Relaxed structures: Pnma ZrPtGe(001) on I41md NbP(101)

3 cells of ZrPtGe(001) on 4 of NbP(101), with [100] along [010]; the film is strained by −0.1% and −0.5% in the plane and +0.4% along its normal. The learned potential PET-MAD placed the film on the substrate, for up to three pairs of terminations. DFT then relaxed up to 6 Å on each side of the interface, with the rest of the substrate held and the rest of the film rigid, and the same atoms of each slab alone.

The strained slab of Pnma ZrPtGe(001) alone (18 Ge, 18 Pt and 18 Zr atoms), relaxed in r2SCAN+rVV10:
54
Lattice="-6.6686 0 0 0 -11.8763 0 0 0 24" pbc="T T F"
Ge -4.708 -8.723 6.986
Pt -2.116 -8.722 6.978
Ge -4.708 -4.764 6.986
Pt -2.115 -4.765 6.978
Ge -4.708 -0.805 6.986
Pt -2.116 -0.807 6.978
Zr -6.576 -10.702 7.628
Zr -6.576 -6.743 7.628
Zr -6.576 -2.785 7.628
Zr -3.325 -10.702 8.585
Zr -3.325 -6.743 8.585
Zr -3.325 -2.785 8.585
Ge -1.296 -8.723 9.236
Ge -1.296 -4.764 9.236
Ge -1.296 -0.805 9.236
Pt -5.387 -8.723 9.535
Pt -5.387 -4.764 9.535
Pt -5.387 -0.805 9.535
Pt -0.658 -10.702 10.564
Pt -0.658 -6.743 10.564
Pt -0.658 -2.784 10.564
Ge -4.747 -10.702 11.004
Ge -4.747 -6.744 11.004
Ge -4.747 -2.785 11.004
Zr -2.862 -8.724 11.476
Zr -2.862 -4.765 11.476
Zr -2.862 -0.806 11.476
Zr -6.202 -8.722 12.522
Zr -6.202 -4.763 12.522
Zr -6.202 -0.804 12.522
Ge -1.41 -10.706 13.001
Ge -1.41 -6.747 13.001
Ge -1.41 -2.788 13.001
Pt -3.979 -10.701 13.42
Pt -3.979 -6.742 13.42
Pt -3.979 -2.784 13.42
Pt -2.052 -8.724 14.44
Pt -2.052 -4.766 14.44
Pt -2.052 -0.807 14.44
Ge -4.624 -8.725 14.761
Ge -4.624 -4.766 14.761
Ge -4.624 -0.807 14.761
Zr -6.662 -10.705 15.461
Zr -6.662 -6.747 15.461
Zr -6.662 -2.788 15.461
Zr -3.21 -10.701 16.363
Zr -3.21 -6.743 16.363
Zr -3.21 -2.784 16.363
Pt -5.473 -8.734 17.024
Ge -1.387 -8.724 17.031
Pt -5.473 -4.775 17.024
Ge -1.387 -4.765 17.031
Pt -5.473 -0.816 17.024
Ge -1.387 -0.806 17.031

The interface (18 Ge, 32 Nb, 32 P, 18 Pt and 18 Zr atoms), relaxed in r2SCAN+rVV10:
118
Lattice="-6.6686 0 0 0 -11.8763 0 0 0 38.4" pbc="T T F"
P -5.013 -10.108 7.233
P -1.679 -10.108 7.233
P -3.346 -4.17 7.233
P -0.012 -4.17 7.233
Nb -6.665 -6.245 8.437
Nb -3.331 -6.245 8.437
Nb -4.998 -0.307 8.437
Nb -1.664 -0.307 8.437
Nb -3.334 -9.576 9.082
Nb 0 -9.576 9.082
Nb -5.002 -3.638 9.082
Nb -1.667 -3.638 9.082
P -5 -7.706 9.585
P -1.666 -7.706 9.585
P -6.667 -1.768 9.585
P -3.333 -1.768 9.585
P -5.003 -10.895 10.469
P -1.668 -10.895 10.469
P -3.336 -4.957 10.469
P -0.001 -4.957 10.469
Nb -6.667 -7.276 11.499
Nb -3.333 -7.276 11.499
Nb -5 -1.338 11.499
Nb -1.666 -1.338 11.499
Nb -6.667 -10.465 12.311
Nb -3.333 -10.465 12.311
Nb -5 -4.527 12.311
Nb -1.665 -4.527 12.311
P -5.002 -8.643 12.836
P -1.667 -8.643 12.836
P -3.334 -2.705 12.836
P 0 -2.705 12.836
P -5.002 -11.846 13.636
P -1.667 -11.846 13.636
P -3.334 -5.908 13.636
P 0 -5.908 13.636
Nb -3.329 -8.202 14.718
Nb -0.005 -8.208 14.721
Nb -4.994 -2.265 14.701
Nb -1.67 -2.283 14.685
Nb -6.666 -11.408 15.501
Nb -3.343 -11.398 15.489
Nb -4.99 -5.483 15.53
Nb -1.657 -5.466 15.515
P -1.685 -9.588 16.031
P -6.644 -3.632 16.044
P -4.989 -9.561 16.058
P -3.34 -3.644 16.052
P -1.7 -0.919 16.741
P -3.276 -6.85 16.887
P -0.003 -6.882 16.86
P -4.979 -0.911 16.856
Nb -3.291 -9.162 17.939
Nb -0.061 -9.19 17.889
Nb -4.96 -3.175 17.928
Nb -1.684 -3.144 17.874
Nb -0.133 -0.43 18.514
Nb -4.95 -6.414 18.615
Nb -3.192 -0.493 18.67
Nb -1.622 -6.407 18.765
P -4.977 -10.616 18.965
P -0.06 -4.597 19.004
P -3.215 -4.553 19.232
P -1.641 -10.517 19.433
Pt -5.177 -8.622 20.238
Pt -5.172 -0.7 20.508
Pt -5.073 -4.508 20.643
Pt -3.018 -2.502 20.783
Pt -3.285 -6.733 21.065
Pt -3.301 -10.559 21.187
Ge -5.999 -6.644 21.492
Zr -1.315 -8.577 21.584
Zr -1.332 -4.637 21.583
Ge -6.091 -2.592 21.631
Ge -5.949 -10.518 21.683
Zr -1.307 -0.585 21.83
Zr -4.499 -8.533 23.093
Zr -4.528 -4.65 23.217
Zr -4.492 -0.673 23.178
Ge -2.597 -2.664 23.385
Ge -2.556 -6.589 23.484
Ge -2.592 -10.514 23.561
Pt -0.041 -6.594 23.888
Pt -0.06 -10.555 24.001
Pt -0.074 -2.635 23.986
Pt -2.005 -4.596 24.941
Pt -1.998 -0.678 24.919
Pt -1.972 -8.545 24.952
Ge -6.078 -8.555 25.389
Ge -6.118 -4.629 25.416
Ge -6.09 -0.661 25.413
Zr -4.167 -10.554 25.849
Zr -4.167 -6.596 25.849
Zr -4.167 -2.637 25.849
Zr -0.784 -10.551 26.945
Zr -0.784 -6.593 26.945
Zr -0.784 -2.634 26.945
Ge -2.7 -8.575 27.347
Ge -2.7 -4.616 27.347
Ge -2.7 -0.657 27.347
Pt -5.333 -8.572 27.816
Pt -5.333 -4.613 27.816
Pt -5.333 -0.654 27.816
Pt -3.39 -10.553 28.685
Pt -3.39 -6.594 28.685
Pt -3.39 -2.635 28.685
Ge -6.038 -10.556 29.45
Ge -6.038 -6.597 29.45
Ge -6.038 -2.638 29.45
Zr -1.281 -8.577 29.756
Zr -1.281 -4.619 29.756
Zr -1.281 -0.66 29.756
Zr -4.379 -8.573 30.55
Zr -4.379 -4.615 30.55
Zr -4.379 -0.656 30.55
Ge -2.63 -10.556 31.207
Ge -2.63 -6.597 31.207
Ge -2.63 -2.638 31.207

The strained slab of Pnma ZrPtGe(001) alone (18 Ge, 18 Pt and 18 Zr atoms), relaxed in r2SCAN+rVV10:
54
Lattice="-6.6686 0 0 0 -11.8763 0 0 0 24" pbc="T T F"
Pt -5.01 -8.619 6.634
Pt -5.01 -4.657 6.634
Pt -5.008 -0.7 6.635
Ge -6.233 -10.598 7.215
Ge -6.23 -6.638 7.215
Ge -6.234 -2.678 7.215
Pt -3.239 -10.595 7.435
Pt -3.24 -6.637 7.435
Pt -3.238 -2.68 7.435
Zr -1.289 -8.617 8.062
Zr -1.289 -4.66 8.062
Zr -1.291 -0.7 8.062
Zr -4.487 -8.619 9.173
Zr -4.487 -4.659 9.173
Zr -4.487 -0.701 9.173
Ge -2.52 -10.598 9.761
Ge -2.52 -6.639 9.761
Ge -2.519 -2.68 9.761
Pt -6.561 -10.597 9.886
Pt -6.561 -6.638 9.886
Pt -6.561 -2.679 9.886
Pt -1.89 -8.618 11.093
Pt -1.89 -4.66 11.093
Pt -1.889 -0.7 11.093
Ge -6.033 -8.618 11.502
Ge -6.033 -4.659 11.502
Ge -6.033 -0.7 11.502
Zr -4.125 -10.598 11.983
Zr -4.125 -6.64 11.983
Zr -4.125 -2.681 11.983
Zr -0.742 -10.595 13.08
Zr -0.742 -6.636 13.08
Zr -0.742 -2.678 13.08
Ge -2.658 -8.619 13.482
Ge -2.658 -4.66 13.482
Ge -2.658 -0.701 13.482
Pt -5.291 -8.616 13.95
Pt -5.291 -4.657 13.95
Pt -5.291 -0.698 13.95
Pt -3.348 -10.597 14.82
Pt -3.348 -6.638 14.82
Pt -3.348 -2.679 14.82
Ge -5.996 -10.6 15.584
Ge -5.996 -6.641 15.584
Ge -5.996 -2.682 15.584
Zr -1.239 -8.621 15.891
Zr -1.239 -4.662 15.891
Zr -1.239 -0.704 15.891
Zr -4.337 -8.617 16.685
Zr -4.337 -4.659 16.685
Zr -4.337 -0.7 16.685
Ge -2.588 -10.6 17.342
Ge -2.588 -6.641 17.342
Ge -2.588 -2.682 17.342

The interface (18 Ge, 32 Nb, 32 P, 18 Pt and 18 Zr atoms), relaxed in r2SCAN+rVV10:
118
Lattice="-6.6686 0 0 0 -11.8763 0 0 0 38.4" pbc="T T F"
P -5.013 -10.108 7.279
P -1.679 -10.108 7.279
P -3.346 -4.17 7.279
P -0.012 -4.17 7.279
Nb -6.665 -6.245 8.483
Nb -3.331 -6.245 8.483
Nb -4.998 -0.307 8.483
Nb -1.664 -0.307 8.483
Nb -3.334 -9.576 9.128
Nb 0 -9.576 9.128
Nb -5.002 -3.638 9.128
Nb -1.667 -3.638 9.128
P -5 -7.706 9.631
P -1.666 -7.706 9.631
P -6.667 -1.768 9.631
P -3.333 -1.768 9.631
P -5.003 -10.895 10.516
P -1.668 -10.895 10.516
P -3.336 -4.957 10.516
P -0.001 -4.957 10.516
Nb -6.667 -7.276 11.545
Nb -3.333 -7.276 11.545
Nb -5 -1.338 11.545
Nb -1.666 -1.338 11.545
Nb -6.667 -10.465 12.357
Nb -3.333 -10.465 12.357
Nb -5 -4.527 12.357
Nb -1.665 -4.527 12.357
P -5.002 -8.643 12.882
P -1.667 -8.643 12.882
P -3.334 -2.705 12.882
P 0 -2.705 12.882
P -5.002 -11.846 13.682
P -1.667 -11.846 13.682
P -3.334 -5.908 13.682
P 0 -5.908 13.682
Nb -5.006 -2.276 14.746
Nb -6.667 -8.21 14.751
Nb -3.332 -8.204 14.756
Nb -1.667 -2.268 14.755
Nb -6.666 -11.395 15.548
Nb -3.325 -11.396 15.548
Nb -5.006 -5.464 15.543
Nb -1.68 -5.459 15.546
P -4.991 -9.571 16.112
P -1.667 -9.566 16.125
P -3.33 -3.627 16.116
P -0.016 -3.635 16.103
P -4.993 -0.905 16.825
P -3.34 -6.845 16.899
P -0.016 -6.838 16.857
P -1.635 -0.923 16.897
Nb -6.666 -9.113 17.977
Nb -3.317 -9.104 18.012
Nb -1.668 -3.223 18
Nb -5.037 -3.138 17.957
Nb -1.644 -6.355 18.649
Nb -3.356 -0.447 18.591
Nb -5.066 -6.506 18.671
Nb -6.576 -0.482 18.681
P -1.627 -10.616 19.205
P -3.49 -4.637 19.155
P -5.054 -10.501 19.32
P -6.525 -4.617 19.298
Ge -1.563 -8.41 20.293
Ge -1.635 -0.924 20.563
Ge -1.674 -4.457 20.707
Zr -3.659 -2.59 20.943
Zr -3.462 -6.521 21.144
Zr -3.38 -10.536 21.2
Zr -0.058 -10.507 21.616
Zr -0.06 -6.491 21.769
Zr -0.089 -2.631 21.943
Ge -4.923 -8.515 22.362
Ge -4.932 -0.629 22.417
Ge -4.907 -4.554 22.451
Pt -2.194 -8.529 22.834
Pt -2.258 -0.642 22.967
Pt -2.308 -4.577 23.057
Pt -4.232 -10.504 23.922
Pt -4.233 -6.58 23.921
Pt -4.226 -2.583 23.925
Ge -1.564 -10.508 24.218
Ge -1.551 -6.582 24.262
Ge -1.577 -2.592 24.333
Zr -6.353 -8.555 24.752
Zr -6.374 -4.58 24.811
Zr -6.369 -0.61 24.783
Zr -3.069 -8.546 25.803
Zr -3.091 -4.593 25.848
Zr -3.085 -0.607 25.832
Ge -5.005 -10.52 26.332
Ge -5.005 -6.561 26.332
Ge -5.005 -2.603 26.332
Pt -0.87 -10.519 26.718
Pt -0.87 -6.56 26.718
Pt -0.87 -2.601 26.718
Pt -5.495 -8.538 27.924
Pt -5.495 -4.579 27.924
Pt -5.495 -0.621 27.924
Ge -1.422 -8.542 28.058
Ge -1.422 -4.583 28.058
Ge -1.422 -0.624 28.058
Zr -3.395 -10.521 28.629
Zr -3.395 -6.562 28.629
Zr -3.395 -2.603 28.629
Zr -0.195 -10.519 29.784
Zr -0.195 -6.56 29.784
Zr -0.195 -2.602 29.784
Pt -2.181 -8.533 30.372
Pt -2.181 -4.574 30.372
Pt -2.181 -0.616 30.372
Ge -5.129 -8.539 30.578
Ge -5.129 -4.58 30.578
Ge -5.129 -0.622 30.578
Pt -3.936 -10.518 31.176
Pt -3.936 -6.56 31.176
Pt -3.936 -2.601 31.176

The strained slab of Pnma ZrPtGe(001) alone (18 Ge, 18 Pt and 18 Zr atoms), relaxed in r2SCAN+rVV10:
54
Lattice="-6.6686 0 0 0 -11.8763 0 0 0 24" pbc="T T F"
Ge -1.507 -8.57 6.705
Ge -1.508 -4.611 6.705
Ge -1.508 -0.653 6.705
Zr -3.283 -10.55 7.286
Zr -3.283 -6.591 7.286
Zr -3.283 -2.632 7.286
Zr -0.183 -10.549 8.135
Zr -0.183 -6.591 8.135
Zr -0.183 -2.632 8.135
Ge -4.913 -8.57 8.399
Ge -4.913 -4.611 8.399
Ge -4.913 -0.653 8.399
Pt -2.327 -8.57 9.171
Pt -2.327 -4.612 9.171
Pt -2.328 -0.653 9.171
Pt -4.268 -10.55 10.047
Pt -4.267 -6.591 10.047
Pt -4.268 -2.632 10.047
Ge -1.62 -10.55 10.507
Ge -1.62 -6.591 10.507
Ge -1.62 -2.632 10.507
Zr -6.358 -8.57 10.875
Zr -6.358 -4.611 10.874
Zr -6.358 -0.652 10.874
Zr -3.109 -8.57 12.008
Zr -3.109 -4.611 12.008
Zr -3.109 -0.653 12.008
Ge -5.022 -10.55 12.498
Ge -5.022 -6.591 12.498
Ge -5.022 -2.632 12.498
Pt -0.888 -10.548 12.883
Pt -0.888 -6.59 12.883
Pt -0.888 -2.631 12.883
Pt -5.513 -8.568 14.09
Pt -5.513 -4.609 14.09
Pt -5.513 -0.65 14.09
Ge -1.44 -8.571 14.224
Ge -1.44 -4.612 14.224
Ge -1.44 -0.654 14.224
Zr -3.413 -10.55 14.794
Zr -3.413 -6.591 14.794
Zr -3.413 -2.633 14.794
Zr -0.213 -10.549 15.95
Zr -0.213 -6.59 15.95
Zr -0.213 -2.631 15.95
Pt -2.198 -8.563 16.537
Pt -2.198 -4.604 16.537
Pt -2.198 -0.645 16.537
Ge -5.147 -8.569 16.744
Ge -5.147 -4.61 16.744
Ge -5.147 -0.651 16.744
Pt -3.954 -10.548 17.342
Pt -3.954 -6.589 17.342
Pt -3.954 -2.631 17.342
